Relaxed surfaces of LuNiSn2 (Pnma)

Miller indices refer to the conventional cell with roughly a = 16.1 Å, b = 4.4 Å, c = 14.4 Å. A slab's termination, or an adsorbate's site, needn't be the most stable one. Unless it was free, the lattice is the bulk crystal's, which may come from another functional.

A (100) slab (12 Lu, 12 Ni and 24 Sn atoms), relaxed in RPBE with the first 37 atoms held:
48
Lattice="4.4497 0 0 0 14.6275 0 0 0 30.2563" pbc="T T F"
Lu 1.112 3.376 6.77
Sn 3.337 5.52 6.755
Lu 3.337 8.757 6.946
Sn 3.337 11.962 6.852
Lu 1.112 14.061 6.869
Ni 1.112 10.87 7.511
Sn 3.337 1.414 7.562
Ni 1.112 6.578 7.568
Sn 1.112 8.775 8.958
Ni 3.337 13.892 9.091
Ni 3.337 3.47 9.178
Sn 1.112 4.671 9.428
Sn 1.112 12.63 9.527
Lu 3.337 6.862 9.932
Lu 1.112 1.44 9.982
Lu 3.337 10.547 10.28
Ni 1.112 8.87 11.507
Sn 3.337 13.812 11.707
Sn 3.337 3.427 11.943
Sn 1.112 6.171 12.06
Sn 3.337 8.457 12.712
Sn 1.112 11.2 12.828
Sn 1.112 0.816 13.065
Ni 3.337 5.758 13.264
Lu 1.112 4.08 14.492
Lu 1.112 7.765 14.839
Lu 3.337 13.187 14.79
Sn 3.337 1.998 15.245
Sn 3.337 9.956 15.344
Ni 1.112 11.136 15.448
Ni 1.112 0.738 15.633
Sn 3.337 5.848 15.888
Sn 1.112 13.162 17.006
Ni 3.337 8.052 17.26
Ni 3.337 3.823 17.446
Sn 1.112 2.643 17.549
Sn 1.112 9.311 17.649
Lu 3.337 0.477 18.101
Lu 1.112 5.901 18.055
Lu 3.337 11.457 18.369
Ni 1.112 13.028 19.627
Sn 3.337 7.892 19.903
Sn 3.337 4.036 20.031
Sn 1.112 1.043 20.315
Sn 1.112 10.519 20.589
Sn 3.337 13.506 21.024
Ni 3.337 1.663 21.139
Sn 1.112 6.083 21.306

A (100) slab (12 Lu, 12 Ni and 24 Sn atoms), relaxed in RPBE with the first 35 atoms held:
48
Lattice="4.4497 0 0 0 14.6275 0 0 0 30.2563" pbc="T T F"
Sn 1.112 6.074 6.422
Ni 3.337 1.642 6.635
Sn 3.337 13.496 6.747
Sn 1.112 10.5 7.141
Sn 1.112 1.022 7.465
Sn 3.337 4.023 7.718
Sn 3.337 7.881 7.849
Ni 1.112 13.003 8.131
Lu 3.337 11.394 9.355
Lu 3.337 0.452 9.702
Lu 1.112 5.873 9.652
Sn 1.112 9.311 10.108
Sn 1.112 2.643 10.207
Ni 3.337 3.823 10.31
Ni 3.337 8.052 10.496
Sn 1.112 13.162 10.751
Sn 3.337 5.848 11.868
Ni 1.112 0.738 12.123
Ni 1.112 11.136 12.308
Sn 3.337 9.956 12.412
Sn 3.337 1.998 12.511
Lu 1.112 7.765 12.917
Lu 3.337 13.187 12.967
Lu 1.112 4.08 13.264
Ni 3.337 5.758 14.492
Sn 1.112 0.816 14.691
Sn 1.112 11.2 14.928
Sn 3.337 8.457 15.044
Sn 1.112 6.171 15.697
Sn 3.337 3.427 15.813
Sn 3.337 13.812 16.05
Ni 1.112 8.87 16.249
Lu 3.337 10.547 17.477
Lu 1.112 1.44 17.774
Lu 3.337 6.862 17.824
Sn 1.112 4.701 18.229
Sn 1.112 12.643 18.156
Ni 3.337 3.503 18.576
Ni 3.337 13.899 18.656
Sn 1.112 8.776 18.789
Sn 3.337 1.429 20.18
Ni 1.112 6.569 20.152
Ni 1.112 10.893 20.195
Lu 3.337 8.773 20.791
Lu 1.112 14.062 20.84
Lu 1.112 3.413 20.909
Sn 3.337 11.969 20.864
Sn 3.337 5.537 20.972

A (100) slab with C added as an adsorbate (1 C, 24 Lu, 24 Ni and 48 Sn atoms), relaxed in RPBE with the first 70 atoms held:
97
Lattice="8.8993 0 0 0 14.6275 0 0 0 30.2563" pbc="T T F"
Sn 1.112 6.074 6.422
Sn 5.562 6.074 6.422
Ni 3.337 1.642 6.635
Ni 7.787 1.642 6.635
Sn 3.337 13.496 6.747
Sn 7.787 13.496 6.747
Sn 1.112 10.5 7.141
Sn 5.562 10.5 7.141
Sn 1.112 1.022 7.465
Sn 5.562 1.022 7.465
Sn 3.337 4.023 7.718
Sn 7.787 4.023 7.718
Sn 3.337 7.881 7.849
Sn 7.787 7.881 7.849
Ni 1.112 13.003 8.131
Ni 5.562 13.003 8.131
Lu 3.337 11.394 9.355
Lu 7.787 11.394 9.355
Lu 3.337 0.452 9.702
Lu 7.787 0.452 9.702
Lu 1.112 5.873 9.652
Lu 5.562 5.873 9.652
Sn 1.112 9.311 10.108
Sn 5.562 9.311 10.108
Sn 1.112 2.643 10.207
Sn 5.562 2.643 10.207
Ni 3.337 3.823 10.31
Ni 7.787 3.823 10.31
Ni 3.337 8.052 10.496
Ni 7.787 8.052 10.496
Sn 1.112 13.162 10.751
Sn 5.562 13.162 10.751
Sn 3.337 5.848 11.868
Sn 7.787 5.848 11.868
Ni 1.112 0.738 12.123
Ni 5.562 0.738 12.123
Ni 1.112 11.136 12.308
Ni 5.562 11.136 12.308
Sn 3.337 9.956 12.412
Sn 7.787 9.956 12.412
Sn 3.337 1.998 12.511
Sn 7.787 1.998 12.511
Lu 1.112 7.765 12.917
Lu 5.562 7.765 12.917
Lu 3.337 13.187 12.967
Lu 7.787 13.187 12.967
Lu 1.112 4.08 13.264
Lu 5.562 4.08 13.264
Ni 3.337 5.758 14.492
Ni 7.787 5.758 14.492
Sn 1.112 0.816 14.691
Sn 5.562 0.816 14.691
Sn 1.112 11.2 14.928
Sn 5.562 11.2 14.928
Sn 3.337 8.457 15.044
Sn 7.787 8.457 15.044
Sn 1.112 6.171 15.697
Sn 5.562 6.171 15.697
Sn 3.337 3.427 15.813
Sn 7.787 3.427 15.813
Sn 3.337 13.812 16.05
Sn 7.787 13.812 16.05
Ni 1.112 8.87 16.249
Ni 5.562 8.87 16.249
Lu 3.337 10.547 17.477
Lu 7.787 10.547 17.477
Lu 1.112 1.44 17.774
Lu 5.562 1.44 17.774
Lu 3.337 6.862 17.824
Lu 7.787 6.862 17.824
Sn 5.562 12.67 18.088
Sn 5.563 4.662 18.192
Sn 1.113 4.777 18.328
Sn 1.112 12.507 18.292
Ni 3.317 3.511 18.594
Ni 7.808 3.511 18.595
Sn 1.112 8.825 18.744
Ni 3.306 13.84 18.654
Ni 7.818 13.84 18.654
Sn 5.562 8.762 18.78
Ni 5.561 6.503 20.114
Ni 5.561 10.951 20.117
Sn 3.345 1.384 20.151
Sn 7.778 1.384 20.152
Ni 1.112 6.831 20.429
Ni 1.112 10.5 20.731
Lu 5.561 13.992 20.81
Lu 1.111 3.321 20.918
Lu 5.561 3.362 20.872
Sn 3.321 5.47 20.915
Sn 7.801 5.47 20.916
Lu 3.438 8.713 20.886
Lu 7.686 8.713 20.886
Sn 3.29 11.925 20.859
Sn 7.833 11.925 20.858
Lu 1.112 14.072 20.878
C 1.112 8.639 21.121

A (100) slab with C added as an adsorbate (1 C, 24 Lu, 24 Ni and 48 Sn atoms), relaxed in RPBE with the first 74 atoms held:
97
Lattice="8.8993 0 0 0 14.6275 0 0 0 30.2563" pbc="T T F"
Lu 1.112 3.376 6.77
Lu 5.562 3.376 6.77
Sn 3.337 5.52 6.755
Sn 7.787 5.52 6.755
Lu 3.337 8.757 6.946
Lu 7.787 8.757 6.946
Sn 3.337 11.962 6.852
Sn 7.787 11.962 6.852
Lu 1.112 14.061 6.869
Lu 5.562 14.061 6.869
Ni 1.112 10.87 7.511
Ni 5.562 10.87 7.511
Sn 3.337 1.414 7.562
Sn 7.787 1.414 7.562
Ni 1.112 6.578 7.568
Ni 5.562 6.578 7.568
Sn 1.112 8.775 8.958
Sn 5.562 8.775 8.958
Ni 3.337 13.892 9.091
Ni 7.787 13.892 9.091
Ni 3.337 3.47 9.178
Ni 7.787 3.47 9.178
Sn 1.112 4.671 9.428
Sn 5.562 4.671 9.428
Sn 1.112 12.63 9.527
Sn 5.562 12.63 9.527
Lu 3.337 6.862 9.932
Lu 7.787 6.862 9.932
Lu 1.112 1.44 9.982
Lu 5.562 1.44 9.982
Lu 3.337 10.547 10.28
Lu 7.787 10.547 10.28
Ni 1.112 8.87 11.507
Ni 5.562 8.87 11.507
Sn 3.337 13.812 11.707
Sn 7.787 13.812 11.707
Sn 3.337 3.427 11.943
Sn 7.787 3.427 11.943
Sn 1.112 6.171 12.06
Sn 5.562 6.171 12.06
Sn 3.337 8.457 12.712
Sn 7.787 8.457 12.712
Sn 1.112 11.2 12.828
Sn 5.562 11.2 12.828
Sn 1.112 0.816 13.065
Sn 5.562 0.816 13.065
Ni 3.337 5.758 13.264
Ni 7.787 5.758 13.264
Lu 1.112 4.08 14.492
Lu 5.562 4.08 14.492
Lu 1.112 7.765 14.839
Lu 5.562 7.765 14.839
Lu 3.337 13.187 14.79
Lu 7.787 13.187 14.79
Sn 3.337 1.998 15.245
Sn 7.787 1.998 15.245
Sn 3.337 9.956 15.344
Sn 7.787 9.956 15.344
Ni 1.112 11.136 15.448
Ni 5.562 11.136 15.448
Ni 1.112 0.738 15.633
Ni 5.562 0.738 15.633
Sn 3.337 5.848 15.888
Sn 7.787 5.848 15.888
Sn 1.112 13.162 17.006
Sn 5.562 13.162 17.006
Ni 3.337 8.052 17.26
Ni 7.787 8.052 17.26
Ni 3.337 3.823 17.446
Ni 7.787 3.823 17.446
Sn 1.112 2.643 17.549
Sn 5.562 2.643 17.549
Sn 1.112 9.311 17.649
Sn 5.562 9.311 17.649
Lu 3.351 0.457 18.127
Lu 7.773 0.457 18.127
Lu 1.112 5.903 18.064
Lu 5.562 5.901 18.059
Lu 3.311 11.406 18.415
Lu 7.813 11.406 18.415
C 1.112 10.974 19.23
Ni 1.112 12.924 19.562
Ni 5.562 13.039 19.645
Sn 3.397 7.794 19.905
Sn 7.727 7.794 19.905
Sn 3.357 4.027 20.026
Sn 7.767 4.027 20.026
Sn 1.112 0.916 20.317
Sn 5.562 1.032 20.357
Sn 5.562 10.513 20.636
Ni 3.32 1.639 21.107
Ni 7.804 1.639 21.107
Sn 3.326 13.469 21.088
Sn 7.799 13.469 21.088
Sn 1.112 10.033 21.208
Sn 5.562 5.984 21.322
Sn 1.112 6.099 21.323

A (100) slab with CH3 added as an adsorbate (1 C, 3 H, 24 Lu, 24 Ni and 48 Sn atoms), relaxed in RPBE with the first 70 atoms held:
100
Lattice="8.8993 0 0 0 14.6275 0 0 0 30.2563" pbc="T T F"
Sn 1.112 6.074 6.422
Sn 5.562 6.074 6.422
Ni 3.337 1.642 6.635
Ni 7.787 1.642 6.635
Sn 3.337 13.496 6.747
Sn 7.787 13.496 6.747
Sn 1.112 10.5 7.141
Sn 5.562 10.5 7.141
Sn 1.112 1.022 7.465
Sn 5.562 1.022 7.465
Sn 3.337 4.023 7.718
Sn 7.787 4.023 7.718
Sn 3.337 7.881 7.849
Sn 7.787 7.881 7.849
Ni 1.112 13.003 8.131
Ni 5.562 13.003 8.131
Lu 3.337 11.394 9.355
Lu 7.787 11.394 9.355
Lu 3.337 0.452 9.702
Lu 7.787 0.452 9.702
Lu 1.112 5.873 9.652
Lu 5.562 5.873 9.652
Sn 1.112 9.311 10.108
Sn 5.562 9.311 10.108
Sn 1.112 2.643 10.207
Sn 5.562 2.643 10.207
Ni 3.337 3.823 10.31
Ni 7.787 3.823 10.31
Ni 3.337 8.052 10.496
Ni 7.787 8.052 10.496
Sn 1.112 13.162 10.751
Sn 5.562 13.162 10.751
Sn 3.337 5.848 11.868
Sn 7.787 5.848 11.868
Ni 1.112 0.738 12.123
Ni 5.562 0.738 12.123
Ni 1.112 11.136 12.308
Ni 5.562 11.136 12.308
Sn 3.337 9.956 12.412
Sn 7.787 9.956 12.412
Sn 3.337 1.998 12.511
Sn 7.787 1.998 12.511
Lu 1.112 7.765 12.917
Lu 5.562 7.765 12.917
Lu 3.337 13.187 12.967
Lu 7.787 13.187 12.967
Lu 1.112 4.08 13.264
Lu 5.562 4.08 13.264
Ni 3.337 5.758 14.492
Ni 7.787 5.758 14.492
Sn 1.112 0.816 14.691
Sn 5.562 0.816 14.691
Sn 1.112 11.2 14.928
Sn 5.562 11.2 14.928
Sn 3.337 8.457 15.044
Sn 7.787 8.457 15.044
Sn 1.112 6.171 15.697
Sn 5.562 6.171 15.697
Sn 3.337 3.427 15.813
Sn 7.787 3.427 15.813
Sn 3.337 13.812 16.05
Sn 7.787 13.812 16.05
Ni 1.112 8.87 16.249
Ni 5.562 8.87 16.249
Lu 3.337 10.547 17.477
Lu 7.787 10.547 17.477
Lu 1.112 1.44 17.774
Lu 5.562 1.44 17.774
Lu 3.337 6.862 17.824
Lu 7.787 6.862 17.824
Sn 5.562 12.674 18.127
Sn 1.112 4.659 18.173
Sn 5.562 4.695 18.214
Sn 1.112 12.492 18.338
Ni 3.343 3.513 18.578
Ni 7.78 3.513 18.578
Ni 3.31 13.886 18.645
Ni 7.814 13.886 18.645
Sn 1.112 8.784 18.766
Sn 5.562 8.774 18.827
Ni 1.114 6.502 20.059
Ni 5.563 6.554 20.139
Sn 3.341 1.428 20.162
Sn 7.785 1.427 20.162
Ni 5.562 10.936 20.151
Ni 1.113 10.594 20.669
Lu 3.259 8.785 20.843
Lu 7.865 8.785 20.843
Sn 3.327 11.997 20.821
Sn 7.798 11.997 20.821
Lu 5.562 14.072 20.826
Lu 1.113 3.415 20.88
Lu 5.563 3.407 20.894
Sn 3.338 5.531 20.943
Sn 7.788 5.532 20.943
Lu 1.113 14.117 20.88
C 1.113 9.516 22.46
H 0.272 8.851 22.81
H 1.963 8.865 22.815
H 1.106 10.346 23.183

A (100) slab with CH3 added as an adsorbate (1 C, 3 H, 24 Lu, 24 Ni and 48 Sn atoms), relaxed in RPBE with the first 74 atoms held:
100
Lattice="8.8993 0 0 0 14.6275 0 0 0 30.2563" pbc="T T F"
Lu 1.112 3.376 6.77
Lu 5.562 3.376 6.77
Sn 3.337 5.52 6.755
Sn 7.787 5.52 6.755
Lu 3.337 8.757 6.946
Lu 7.787 8.757 6.946
Sn 3.337 11.962 6.852
Sn 7.787 11.962 6.852
Lu 1.112 14.061 6.869
Lu 5.562 14.061 6.869
Ni 1.112 10.87 7.511
Ni 5.562 10.87 7.511
Sn 3.337 1.414 7.562
Sn 7.787 1.414 7.562
Ni 1.112 6.578 7.568
Ni 5.562 6.578 7.568
Sn 1.112 8.775 8.958
Sn 5.562 8.775 8.958
Ni 3.337 13.892 9.091
Ni 7.787 13.892 9.091
Ni 3.337 3.47 9.178
Ni 7.787 3.47 9.178
Sn 1.112 4.671 9.428
Sn 5.562 4.671 9.428
Sn 1.112 12.63 9.527
Sn 5.562 12.63 9.527
Lu 3.337 6.862 9.932
Lu 7.787 6.862 9.932
Lu 1.112 1.44 9.982
Lu 5.562 1.44 9.982
Lu 3.337 10.547 10.28
Lu 7.787 10.547 10.28
Ni 1.112 8.87 11.507
Ni 5.562 8.87 11.507
Sn 3.337 13.812 11.707
Sn 7.787 13.812 11.707
Sn 3.337 3.427 11.943
Sn 7.787 3.427 11.943
Sn 1.112 6.171 12.06
Sn 5.562 6.171 12.06
Sn 3.337 8.457 12.712
Sn 7.787 8.457 12.712
Sn 1.112 11.2 12.828
Sn 5.562 11.2 12.828
Sn 1.112 0.816 13.065
Sn 5.562 0.816 13.065
Ni 3.337 5.758 13.264
Ni 7.787 5.758 13.264
Lu 1.112 4.08 14.492
Lu 5.562 4.08 14.492
Lu 1.112 7.765 14.839
Lu 5.562 7.765 14.839
Lu 3.337 13.187 14.79
Lu 7.787 13.187 14.79
Sn 3.337 1.998 15.245
Sn 7.787 1.998 15.245
Sn 3.337 9.956 15.344
Sn 7.787 9.956 15.344
Ni 1.112 11.136 15.448
Ni 5.562 11.136 15.448
Ni 1.112 0.738 15.633
Ni 5.562 0.738 15.633
Sn 3.337 5.848 15.888
Sn 7.787 5.848 15.888
Sn 1.112 13.162 17.006
Sn 5.562 13.162 17.006
Ni 3.337 8.052 17.26
Ni 7.787 8.052 17.26
Ni 3.337 3.823 17.446
Ni 7.787 3.823 17.446
Sn 1.112 2.643 17.549
Sn 5.562 2.643 17.549
Sn 1.112 9.311 17.649
Sn 5.562 9.311 17.649
Lu 1.113 6.011 18.011
Lu 5.562 6.002 18.009
Lu 3.325 0.256 18.118
Lu 7.799 0.256 18.116
Lu 3.339 11.403 18.263
Lu 7.785 11.402 18.26
Ni 3.333 2.378 19.519
Ni 7.789 2.377 19.519
Ni 1.117 13.254 19.603
Ni 5.565 13.271 19.585
Sn 3.342 8.134 19.91
Sn 7.783 8.135 19.91
Sn 3.343 4.849 20.044
Sn 7.781 4.848 20.042
Sn 5.562 1.256 20.327
Sn 1.113 1.174 20.509
Sn 1.112 10.747 20.603
Sn 5.563 10.746 20.622
Sn 3.352 13.163 21.03
Sn 7.778 13.161 21.024
Sn 1.112 6.483 21.436
Sn 5.562 6.466 21.442
C 1.102 1.662 22.675
H 1.187 2.751 22.773
H 0.157 1.316 23.111
H 1.955 1.169 23.157

A (100) slab (24 Lu, 24 Ni and 48 Sn atoms), relaxed in RPBE with the first 70 atoms held:
96
Lattice="8.8993 0 0 0 14.6275 0 0 0 30.2563" pbc="T T F"
Sn 1.112 6.074 6.422
Sn 5.562 6.074 6.422
Ni 3.337 1.642 6.635
Ni 7.787 1.642 6.635
Sn 3.337 13.496 6.747
Sn 7.787 13.496 6.747
Sn 1.112 10.5 7.141
Sn 5.562 10.5 7.141
Sn 1.112 1.022 7.465
Sn 5.562 1.022 7.465
Sn 3.337 4.023 7.718
Sn 7.787 4.023 7.718
Sn 3.337 7.881 7.849
Sn 7.787 7.881 7.849
Ni 1.112 13.003 8.131
Ni 5.562 13.003 8.131
Lu 3.337 11.394 9.355
Lu 7.787 11.394 9.355
Lu 3.337 0.452 9.702
Lu 7.787 0.452 9.702
Lu 1.112 5.873 9.652
Lu 5.562 5.873 9.652
Sn 1.112 9.311 10.108
Sn 5.562 9.311 10.108
Sn 1.112 2.643 10.207
Sn 5.562 2.643 10.207
Ni 3.337 3.823 10.31
Ni 7.787 3.823 10.31
Ni 3.337 8.052 10.496
Ni 7.787 8.052 10.496
Sn 1.112 13.162 10.751
Sn 5.562 13.162 10.751
Sn 3.337 5.848 11.868
Sn 7.787 5.848 11.868
Ni 1.112 0.738 12.123
Ni 5.562 0.738 12.123
Ni 1.112 11.136 12.308
Ni 5.562 11.136 12.308
Sn 3.337 9.956 12.412
Sn 7.787 9.956 12.412
Sn 3.337 1.998 12.511
Sn 7.787 1.998 12.511
Lu 1.112 7.765 12.917
Lu 5.562 7.765 12.917
Lu 3.337 13.187 12.967
Lu 7.787 13.187 12.967
Lu 1.112 4.08 13.264
Lu 5.562 4.08 13.264
Ni 3.337 5.758 14.492
Ni 7.787 5.758 14.492
Sn 1.112 0.816 14.691
Sn 5.562 0.816 14.691
Sn 1.112 11.2 14.928
Sn 5.562 11.2 14.928
Sn 3.337 8.457 15.044
Sn 7.787 8.457 15.044
Sn 1.112 6.171 15.697
Sn 5.562 6.171 15.697
Sn 3.337 3.427 15.813
Sn 7.787 3.427 15.813
Sn 3.337 13.812 16.05
Sn 7.787 13.812 16.05
Ni 1.112 8.87 16.249
Ni 5.562 8.87 16.249
Lu 3.337 10.547 17.477
Lu 7.787 10.547 17.477
Lu 1.112 1.44 17.774
Lu 5.562 1.44 17.774
Lu 3.337 6.862 17.824
Lu 7.787 6.862 17.824
Sn 5.562 12.65 18.141
Sn 1.112 4.691 18.216
Sn 5.562 4.692 18.218
Sn 1.112 12.642 18.151
Ni 3.337 3.507 18.579
Ni 7.786 3.507 18.579
Ni 3.336 13.899 18.651
Ni 7.789 13.899 18.651
Sn 1.112 8.768 18.786
Sn 5.562 8.77 18.788
Ni 1.113 6.56 20.143
Ni 5.563 6.562 20.144
Sn 3.337 1.427 20.178
Sn 7.787 1.427 20.177
Ni 1.113 10.88 20.197
Ni 5.562 10.893 20.181
Lu 3.335 8.775 20.792
Lu 7.789 8.776 20.792
Lu 1.113 14.063 20.832
Lu 5.562 14.061 20.828
Lu 1.113 3.408 20.9
Lu 5.563 3.407 20.9
Sn 3.337 11.971 20.85
Sn 7.788 11.972 20.851
Sn 3.338 5.531 20.959
Sn 7.787 5.532 20.959
